Relaxed structures from a DFT study of randomly placed Ti atoms on Si sites in TiSi2 (Cmcm); 3.0 per 100 lattice sites, or 5% of the Si sites

They can include metastable forms, forms that only their symmetry keeps from distorting, and reference structures, such as a clean host or a free molecule. Many lattices were held, and may come from another functional. Learned potentials proposed many of the starting structures, and made any amorphous part.

A periodic cell (126 Si and 72 Ti atoms), relaxed in PBEsol with the lattice free:
198
Lattice="1.7794 -6.6064 -10.7403 14.2498 0.0034 3.5803 -0.0045 -13.2216 7.1652" pbc="T T T"
Ti 1.817 -7.96 -9.839
Si 1.781 -9.919 -8.068
Si 3.572 -7.408 -8.057
Si 7.11 -7.409 -8.046
Ti 1.799 -5.262 -8.044
Si 5.321 -12.456 -6.291
Si 1.774 -12.404 -6.254
Si 3.561 -9.927 -6.292
Si 7.124 -9.944 -6.306
Si 10.664 -9.944 -6.271
Ti 1.788 -7.955 -6.29
Ti 5.335 -7.969 -6.289
Ti 8.899 -7.951 -6.284
Si 3.574 -5.79 -6.278
Ti 12.455 -7.934 -6.205
Si 10.682 -5.852 -6.245
Si 14.29 -5.868 -6.25
Si 7.082 -5.792 -6.232
Si 8.984 -14.148 -4.456
Si 1.765 -14.006 -4.461
Ti 3.547 -11.867 -4.487
Ti 7.104 -11.921 -4.509
Ti 10.686 -11.899 -4.477
Ti 14.254 -11.875 -4.455
Si 1.77 -9.912 -4.513
Si 5.353 -9.929 -4.52
Si 8.909 -9.948 -4.522
Si 12.453 -9.932 -4.465
Si 3.563 -7.395 -4.526
Si 7.138 -7.43 -4.524
Si 10.675 -7.444 -4.468
Si 14.27 -7.431 -4.46
Ti 1.804 -5.265 -4.49
Ti 5.324 -5.257 -4.46
Ti 8.901 -5.267 -4.46
Ti 12.475 -5.281 -4.46
Si 3.566 -3.287 -4.463
Si 3.536 -16.509 -4.443
Si 5.299 -14.02 -4.443
Si 3.553 -9.877 -2.771
Ti 1.707 -7.93 -2.831
Ti 5.402 -7.941 -2.823
Si 3.557 -19.034 -2.668
Si 7.113 -19.036 -2.654
Si 8.869 -16.582 -2.672
Si 1.777 -16.529 -2.657
Si 5.321 -16.507 -2.65
Ti 14.244 -14.567 -2.653
Ti 3.539 -14.547 -2.661
Ti 7.105 -14.547 -2.661
Si 12.476 -12.473 -2.716
Si 1.774 -12.4 -2.691
Si 5.299 -12.386 -2.708
Si 8.906 -12.382 -2.676
Si 7.116 -9.958 -2.75
Si 10.675 -9.942 -2.689
Si 14.245 -9.919 -2.701
Ti 8.9 -7.957 -2.745
Ti 12.474 -7.946 -2.696
Si 7.123 -5.851 -2.684
Si 10.68 -5.846 -2.671
Si 14.266 -5.787 -2.705
Si 1.796 -3.318 -2.685
Si 5.335 -3.307 -2.669
Si 8.903 -3.279 -2.687
Ti 10.685 -14.564 -2.583
Si 3.565 -6.003 -2.608
Ti 5.333 -18.475 -0.881
Si 3.56 -16.498 -0.875
Si 7.109 -16.49 -0.865
Si 14.249 -16.521 -0.861
Si 1.778 -13.987 -0.887
Si 8.882 -14.019 -0.865
Si 12.486 -14.014 -0.86
Si 5.318 -13.923 -0.866
Ti 7.022 -11.898 -0.929
Ti 10.775 -11.909 -0.898
Ti 14.248 -11.872 -0.904
Ti 3.522 -11.812 -0.912
Si 5.39 -9.861 -0.922
Si 12.468 -9.889 -0.919
Si 1.705 -9.849 -0.896
Ti 3.527 -7.991 -0.926
Si 7.166 -7.496 -0.907
Si 10.643 -7.482 -0.887
Si 14.23 -7.389 -0.945
Ti 1.787 -5.288 -0.901
Ti 5.347 -5.306 -0.899
Ti 8.888 -5.263 -0.926
Ti 12.484 -5.255 -0.936
Si 3.569 -3.334 -0.894
Si 7.12 -3.287 -0.898
Si 10.684 -3.297 -0.921
Si 14.262 -3.297 -0.898
Si 1.786 -0.808 -0.887
Ti 8.804 -18.501 -0.761
Si 10.673 -16.586 -0.788
Ti 8.864 -9.935 -0.849
Ti 12.557 -18.512 -0.747
Si 8.922 -12.291 0.838
Si 3.549 -6.04 0.836
Si 14.279 -5.779 0.849
Ti 10.694 -1.304 0.818
Si 1.786 -16.522 0.91
Si 5.333 -16.507 0.918
Si 8.878 -16.507 0.941
Si 12.478 -16.529 0.941
Ti 10.678 -14.562 0.91
Ti 14.262 -14.558 0.918
Ti 3.551 -14.533 0.903
Ti 7.11 -14.513 0.914
Si 1.74 -12.39 0.884
Si 12.499 -12.412 0.911
Si 7.092 -9.929 0.941
Si 10.742 -9.901 0.895
Si 14.251 -9.9 0.86
Ti 8.943 -7.901 0.944
Ti 12.509 -7.912 0.88
Si 7.11 -5.875 0.884
Si 10.697 -5.703 0.883
Si 1.796 -3.333 0.888
Si 5.337 -3.324 0.879
Si 8.879 -3.28 0.853
Si 12.492 -3.297 0.861
Ti 3.565 -1.351 0.893
Ti 7.086 -1.316 0.883
Si 5.307 -12.256 0.961
Si 3.54 -9.865 0.958
Ti 1.68 -7.931 1.011
Ti 5.371 -7.945 0.952
Si 8.949 -0.701 2.6
Si 7.111 -16.497 2.72
Si 10.677 -16.517 2.707
Si 14.257 -16.532 2.703
Si 1.775 -13.983 2.691
Si 5.325 -14 2.691
Si 12.477 -14.032 2.689
Si 8.911 -13.907 2.695
Ti 3.422 -11.881 2.692
Ti 7.217 -11.913 2.704
Ti 10.736 -11.879 2.671
Ti 14.264 -11.847 2.666
Si 1.734 -9.889 2.711
Si 8.95 -9.915 2.682
Si 12.493 -9.874 2.667
Si 3.577 -7.539 2.724
Si 7.075 -7.539 2.714
Si 10.755 -7.369 2.663
Si 14.293 -7.343 2.668
Ti 1.78 -5.28 2.683
Ti 5.323 -5.29 2.667
Ti 8.842 -5.312 2.667
Ti 12.563 -5.269 2.669
Si 3.558 -3.325 2.66
Si 7.126 -3.294 2.653
Ti 10.683 -3.309 2.664
Si 14.27 -3.293 2.68
Si 12.425 -0.943 2.699
Ti 5.348 -9.991 2.771
Si 12.526 -12.408 4.439
Si 5.276 -12.302 4.423
Si 10.766 -9.914 4.432
Ti 8.98 -7.891 4.395
Si 12.466 -16.522 4.476
Ti 14.265 -14.567 4.472
Ti 3.553 -14.549 4.479
Ti 7.122 -14.513 4.483
Ti 10.672 -14.536 4.474
Si 1.746 -12.416 4.517
Si 8.942 -12.25 4.542
Si 3.487 -9.907 4.521
Si 7.142 -9.872 4.492
Si 14.237 -9.906 4.491
Ti 1.733 -7.942 4.509
Ti 12.505 -7.912 4.458
Si 7.112 -5.889 4.481
Si 14.265 -5.792 4.499
Si 10.7 -5.717 4.455
Si 12.486 -3.318 4.487
Ti 5.289 -7.92 4.556
Si 5.316 -13.968 6.248
Si 12.499 -14.01 6.243
Ti 6.972 -11.894 6.212
Ti 10.855 -11.919 6.189
Ti 8.946 -9.847 6.213
Si 8.885 -13.823 6.331
Ti 3.525 -11.874 6.315
Ti 14.231 -11.87 6.294
Si 5.301 -9.899 6.286
Si 12.467 -9.878 6.281
Si 10.646 -7.498 6.256
Si 14.208 -7.395 6.304
Ti 14.273 -14.565 8.056
Si 12.464 -12.484 8.118
Ti 8.908 -11.885 8.086
Si 10.722 -9.99 8.093
Si 14.232 -9.919 8.091
Ti 14.247 -11.876 9.875

A periodic cell (126 Si and 72 Ti atoms), relaxed in PBEsol with the lattice free:
198
Lattice="-8.862 6.6194 7.1773 3.5447 13.2393 -3.5891 -10.6386 0 -10.7714" pbc="T T T"
Ti -7.153 11.914 -13.586
Ti -8.84 7.934 -11.715
Si -7.12 9.943 -11.668
Si -8.819 12.445 -11.715
Ti -5.327 11.97 -11.612
Si -7.081 7.23 -9.96
Ti -10.598 11.9 -10.011
Si -10.666 3.308 -9.863
Si -10.607 7.56 -9.869
Si -8.864 9.88 -9.89
Si -8.868 13.973 -9.855
Si -5.332 9.974 -9.829
Ti -7.179 11.923 -9.763
Ti -3.441 11.906 -9.767
Si -12.408 13.94 -9.841
Ti -8.959 5.297 -9.734
Ti -10.745 1.31 -8.178
Si -5.313 12.612 -8.17
Si -8.891 3.247 -8.106
Si -12.427 3.321 -8.078
Ti -12.396 7.903 -8.072
Ti -8.79 7.95 -8.062
Ti -5.33 7.971 -8.079
Ti -14.056 9.951 -8.129
Ti -10.721 10.003 -8.084
Si -7.105 9.952 -8.065
Si -12.36 12.185 -8.126
Ti -14.199 14.589 -8.083
Ti -10.637 14.599 -8.107
Si -12.407 16.556 -8.102
Si -10.672 5.893 -8.037
Si -7.095 5.851 -8.026
Si -3.558 9.951 -8.045
Si -8.975 12.303 -8.047
Si -1.73 12.42 -8.036
Ti -7.158 14.556 -8.003
Si -15.943 9.969 -6.354
Si -12.429 13.944 -6.381
Ti -12.347 18.552 -6.405
Ti -8.859 1.245 -6.349
Si -10.672 3.25 -6.283
Si -7.061 3.247 -6.28
Si -14.187 3.315 -6.294
Ti -8.873 5.236 -6.268
Ti -5.328 5.246 -6.254
Ti -15.949 5.302 -6.307
Ti -12.405 5.285 -6.276
Si -14.198 7.601 -6.288
Si -10.61 7.577 -6.271
Si -8.877 9.919 -6.263
Si -5.337 9.942 -6.281
Si -1.789 9.937 -6.26
Ti -14.127 11.897 -6.319
Ti -7.084 11.917 -6.277
Ti -3.55 11.905 -6.274
Ti 0.013 11.873 -6.279
Si -8.906 13.988 -6.318
Si -5.279 14.026 -6.279
Si -1.736 14.037 -6.257
Si -14.191 16.575 -6.313
Si -10.648 16.556 -6.322
Si -7.083 7.436 -6.247
Si -3.598 7.432 -6.239
Si -12.392 9.88 -6.189
Ti -10.635 11.918 -6.15
Si -15.951 13.796 -6.247
Ti -10.747 14.586 -4.603
Ti -7.01 14.577 -4.588
Si -8.861 16.513 -4.561
Si -12.414 3.313 -4.502
Si -8.855 3.259 -4.485
Si -5.304 3.307 -4.477
Si -7.093 5.815 -4.479
Si -3.554 5.809 -4.481
Si -17.725 5.853 -4.539
Si -14.158 5.877 -4.542
Si -10.629 5.858 -4.503
Ti -15.982 8.011 -4.46
Ti -5.346 7.979 -4.471
Ti -1.798 7.968 -4.485
Si -3.566 9.941 -4.491
Si -0.001 9.91 -4.492
Si -17.792 9.98 -4.487
Si -14.138 9.962 -4.457
Si -7.114 9.968 -4.489
Ti -15.978 11.853 -4.456
Si -5.32 12.436 -4.491
Si -1.765 12.437 -4.487
Si 1.751 12.437 -4.52
Si -12.451 12.466 -4.452
Ti -14.174 14.588 -4.5
Ti -3.537 14.588 -4.468
Si -12.4 16.604 -4.519
Ti -7.001 1.312 -4.396
Ti -12.39 7.965 -4.425
Ti -8.85 7.964 -4.441
Si -10.612 9.939 -4.434
Si -8.86 12.656 -4.371
Si -10.628 3.305 -2.718
Si -7.069 3.295 -2.693
Si -3.54 3.312 -2.684
Ti -12.401 5.265 -2.695
Ti -8.858 5.259 -2.702
Ti -5.318 5.273 -2.686
Ti -1.777 5.278 -2.685
Si -14.145 7.422 -2.711
Si -10.623 7.402 -2.667
Si -7.101 7.408 -2.682
Si -3.567 7.414 -2.706
Si 0.001 7.408 -2.721
Si -5.34 9.937 -2.708
Si -1.78 9.92 -2.728
Si 1.787 9.895 -2.728
Si -8.858 9.961 -2.669
Ti -10.65 11.923 -2.673
Ti -7.093 11.925 -2.69
Ti -3.553 11.888 -2.713
Ti 0.009 11.874 -2.716
Si -12.393 14.046 -2.667
Si -5.336 14.025 -2.695
Si 1.738 14.046 -2.737
Si -1.766 14.052 -2.701
Ti -8.882 14.642 -2.692
Si -10.697 16.504 -2.682
Si -7.025 16.492 -2.698
Si -3.538 16.544 -2.685
Ti -8.856 18.446 -2.695
Si -17.736 7.231 -2.598
Si -12.39 9.925 -2.648
Si -15.951 9.954 -2.627
Ti -14.103 11.907 -2.557
Ti -15.854 7.928 -0.997
Ti -1.774 7.949 -0.974
Si 0.025 9.895 -0.955
Si -1.766 12.427 -0.952
Si -8.874 12.66 -0.986
Ti -3.55 1.361 -0.903
Si -8.844 3.31 -0.913
Si -5.313 3.329 -0.886
Si -1.783 3.337 -0.892
Si -14.185 5.811 -0.911
Si -10.63 5.793 -0.895
Si -7.095 5.814 -0.891
Si -3.552 5.863 -0.879
Si 0.029 5.875 -0.879
Ti -12.394 7.951 -0.873
Ti -8.865 7.965 -0.894
Ti -5.338 7.968 -0.929
Si -14.162 9.911 -0.878
Si -10.624 9.949 -0.885
Si -3.561 9.917 -0.934
Si -7.093 9.956 -0.899
Si -5.336 12.438 -0.915
Ti -3.54 14.57 -0.907
Ti -0.002 14.581 -0.9
Si -5.298 16.549 -0.88
Si -12.392 12.458 -0.844
Ti -10.721 14.582 -0.761
Ti -7.01 14.572 -0.791
Si -8.855 16.506 -0.83
Si -1.74 9.893 0.764
Ti -3.549 11.905 0.79
Si -3.552 3.325 0.905
Ti -8.87 5.255 0.901
Ti -5.313 5.291 0.905
Ti -1.774 5.302 0.887
Si -14.173 7.374 0.906
Si -10.636 7.393 0.896
Si -7.108 7.431 0.876
Si -3.557 7.564 0.895
Si -12.396 9.918 0.906
Si -8.875 9.932 0.884
Si -5.327 9.928 0.886
Ti -10.634 11.9 0.898
Ti -7.13 11.908 0.868
Si -8.872 14.043 0.933
Si -5.288 13.995 0.931
Si -7.071 16.535 0.913
Si -3.534 16.544 0.899
Ti -5.314 18.517 0.884
Si -5.266 12.298 2.644
Si -5.315 3.319 2.702
Si -10.631 5.81 2.692
Si -7.091 5.862 2.687
Si -3.534 5.905 2.695
Ti -12.396 7.962 2.689
Ti -8.881 7.968 2.679
Ti -5.39 7.973 2.683
Si -10.646 9.941 2.688
Si -7.12 9.945 2.671
Si -8.897 12.423 2.668
Ti -7.076 14.564 2.689
Si -5.312 16.536 2.687
Ti -7.181 11.901 4.376
Si -10.634 7.424 4.481
Si -7.109 7.466 4.484
Si -8.885 9.925 4.477
Ti -8.85 7.98 6.284

A periodic cell (126 Si and 72 Ti atoms), relaxed in PBEsol with the lattice free:
198
Lattice="10.6707 -0.0026 7.17 -3.556 -13.218 3.5886 8.895 -6.6079 -10.7568" pbc="T T T"
Ti 8.871 -7.928 -9.873
Ti 7.12 -11.896 -8.053
Si 8.904 -9.887 -8.073
Si 10.67 -7.379 -8.117
Si 7.143 -7.173 -8.088
Si 7.125 -18.95 -6.355
Ti 5.342 -16.386 -6.353
Ti 5.461 -7.889 -6.392
Ti 7.249 -14.532 -6.274
Si 8.896 -12.442 -6.264
Si 5.261 -12.257 -6.267
Si 7.129 -9.892 -6.295
Si 10.663 -9.905 -6.277
Ti 12.44 -7.961 -6.296
Ti 8.9 -7.913 -6.302
Si 10.661 -5.819 -6.302
Ti 7.099 -5.292 -6.281
Ti 5.429 -18.472 -4.582
Si 5.332 -14.058 -4.557
Si 7.103 -7.246 -4.557
Ti 8.927 -18.514 -4.505
Si 3.537 -16.567 -4.538
Si 7.153 -16.515 -4.526
Si 10.689 -16.533 -4.498
Si 8.928 -14.019 -4.46
Si 12.444 -14.021 -4.478
Ti 7.112 -11.872 -4.48
Ti 10.66 -11.862 -4.483
Ti 14.218 -11.872 -4.463
Si 8.885 -9.888 -4.498
Si 12.438 -9.902 -4.488
Si 15.992 -9.9 -4.468
Si 5.375 -9.812 -4.487
Si 10.66 -7.417 -4.511
Si 14.218 -7.448 -4.524
Ti 12.444 -5.275 -4.537
Ti 3.56 -11.88 -4.38
Ti 3.55 -7.927 -4.44
Ti 5.244 -5.329 -4.41
Ti 8.975 -5.276 -4.407
Si 14.21 -5.876 -2.764
Si 10.672 -19.041 -2.714
Si 1.724 -16.597 -2.717
Si 5.382 -16.562 -2.72
Si 8.893 -16.537 -2.717
Si 12.445 -16.533 -2.701
Ti 3.548 -14.586 -2.685
Ti 7.125 -14.565 -2.694
Ti 10.667 -14.569 -2.695
Ti 14.205 -14.551 -2.704
Si 5.358 -12.457 -2.684
Si 16.016 -12.458 -2.682
Si 8.886 -12.405 -2.693
Si 12.41 -12.401 -2.707
Si 7.115 -9.92 -2.688
Si 10.65 -9.906 -2.698
Si 14.216 -9.895 -2.692
Si 17.775 -9.904 -2.676
Ti 12.413 -7.953 -2.734
Ti 8.879 -7.939 -2.712
Ti 16.022 -7.938 -2.732
Si 7.116 -5.817 -2.701
Si 10.703 -5.811 -2.722
Si 5.382 -3.33 -2.709
Si 3.565 -9.851 -2.599
Si 3.559 -5.927 -2.632
Ti 5.424 -7.917 -2.548
Ti 14.223 -11.915 -0.987
Ti 8.838 -5.27 -1.002
Ti 12.535 -5.326 -1.007
Ti 15.88 -5.322 -1.014
Ti 12.414 -18.496 -0.939
Si 3.561 -16.561 -0.875
Si 7.123 -16.514 -0.904
Si 10.652 -16.524 -0.925
Si 14.166 -16.522 -0.925
Si 1.794 -14.056 -0.906
Si 5.356 -14.037 -0.896
Si 8.886 -14.01 -0.904
Si 12.412 -13.966 -0.898
Ti 3.571 -11.87 -0.887
Ti 7.121 -11.875 -0.89
Ti 10.633 -11.875 -0.899
Si 1.776 -9.916 -0.855
Si 5.36 -9.905 -0.863
Si 8.883 -9.884 -0.896
Si 12.387 -9.886 -0.937
Si 16.039 -9.887 -0.935
Si 14.209 -7.55 -0.909
Si 10.62 -7.241 -0.867
Ti 3.572 -3.429 -0.934
Si 10.687 -3.351 -0.928
Si 7.132 -3.294 -0.899
Si 1.83 -0.907 -0.883
Si 15.993 -14.045 -0.813
Si 3.568 -7.429 -0.809
Si 7.16 -7.398 -0.849
Ti 1.671 -5.304 -0.843
Ti 5.463 -5.314 -0.839
Si 14.266 -18.854 0.844
Ti 14.207 -9.975 0.849
Ti 12.306 -7.895 0.807
Si 5.355 -16.522 0.892
Si 8.899 -16.55 0.871
Si 12.401 -16.546 0.873
Ti 0.009 -14.559 0.853
Ti 3.595 -14.567 0.884
Ti 7.134 -14.571 0.903
Ti 10.649 -14.56 0.887
Ti 14.094 -14.541 0.902
Si 1.813 -12.492 0.924
Si 5.353 -12.427 0.896
Si 8.89 -12.427 0.907
Si 12.491 -12.31 0.9
Si 0.01 -9.929 0.908
Si 3.575 -9.924 0.917
Si 7.133 -9.915 0.915
Si 10.649 -9.908 0.892
Ti 1.794 -7.947 0.934
Ti 5.351 -7.947 0.945
Ti 8.897 -7.942 0.935
Si 14.209 -6.04 0.948
Si -0.027 -5.788 0.948
Si 7.194 -5.829 0.948
Si 3.567 -5.689 0.891
Ti 10.666 -5.319 0.906
Si 8.867 -3.366 0.906
Si 12.498 -3.399 0.891
Si 1.768 -3.31 0.907
Si 5.365 -3.328 0.91
Ti 3.577 -1.364 0.927
Si 10.654 -16.534 2.658
Si 1.76 -14.182 2.685
Si 5.357 -14.026 2.69
Si 8.896 -14.034 2.696
Si 12.414 -13.966 2.691
Ti 0.06 -11.899 2.666
Ti 3.59 -11.89 2.695
Ti 7.122 -11.882 2.7
Ti 10.656 -11.867 2.706
Si -1.713 -9.936 2.674
Si 1.814 -9.922 2.689
Si 5.349 -9.912 2.7
Si 8.893 -9.902 2.706
Si 12.398 -9.817 2.706
Si 0.032 -7.42 2.682
Si 3.567 -7.361 2.695
Si 7.125 -7.415 2.736
Si 10.676 -7.239 2.662
Ti 1.773 -5.269 2.723
Ti 5.362 -5.278 2.721
Si 10.672 -3.356 2.74
Si 14.225 -3.355 2.706
Si 3.563 -3.32 2.702
Si 7.111 -3.304 2.712
Si 5.361 -0.823 2.685
Ti 8.821 -5.281 2.844
Ti 12.515 -5.326 2.795
Si 1.805 -12.491 4.442
Ti 3.605 -14.576 4.49
Ti 7.126 -14.617 4.486
Ti 10.667 -14.604 4.484
Si 5.357 -12.435 4.487
Si 8.894 -12.438 4.49
Si 12.432 -12.418 4.515
Si 0.046 -9.945 4.468
Si 3.578 -9.929 4.483
Si 7.125 -9.928 4.489
Si 10.667 -9.926 4.508
Ti 1.799 -7.961 4.483
Ti 5.326 -7.962 4.498
Ti 8.906 -7.959 4.51
Si 3.558 -5.804 4.501
Si 7.082 -5.816 4.543
Si 10.635 -5.82 4.54
Si 5.326 -3.316 4.497
Si 8.87 -3.299 4.519
Si 12.407 -3.318 4.49
Ti 7.118 -1.342 4.475
Ti 10.647 -1.333 4.482
Ti 12.355 -7.921 4.641
Si 8.886 -14.055 6.268
Si 5.347 -14.034 6.275
Ti 3.565 -11.887 6.259
Ti 7.126 -11.884 6.276
Ti 10.675 -11.91 6.292
Si 5.344 -9.916 6.276
Si 8.89 -9.92 6.292
Si 7.109 -7.441 6.29
Si 10.633 -7.399 6.348
Ti 8.867 -5.257 6.316
Si 10.653 -3.283 6.297
Si 8.89 -0.743 6.283
Si 5.323 -12.415 8.04
Si 8.916 -12.474 8.083
Si 7.113 -9.905 8.085
Ti 8.891 -7.961 8.083
Ti 7.117 -11.888 9.788
